Relaxed structures from a DFT study of a free-standing (100) film of 2 cation layers cut from rutile (P42/mnm) TiO2; bare

They can include metastable forms, forms that only their symmetry keeps from distorting, and reference structures, such as a clean host or a free molecule. Many lattices were held, and may come from another functional. Learned potentials proposed many of the starting structures, and made any amorphous part.

A film (4 O and 2 Ti atoms), relaxed in r2SCAN+rVV10:
6
Lattice="2.9507 0 0 0 4.5839 0 0 0 18.1" pbc="T T F"
O 1.464 0.655 7.004
Ti 2.939 0.531 8.059
O 2.939 3.376 8.629
O 1.464 1.084 9.471
Ti 1.464 2.823 10.04
O 2.94 2.949 11.096

A film (4 O and 2 Ti atoms), relaxed in r2SCAN+rVV10:
6
Lattice="2.9507 0 0 0 4.5839 0 0 0 18.1" pbc="T T F"
O 1.497 3.806 7.021
Ti 0.022 4.361 7.957
O 1.497 1.046 8.659
O 0.022 3.338 9.441
Ti 1.497 2.069 10.143
O 0.022 1.514 11.079
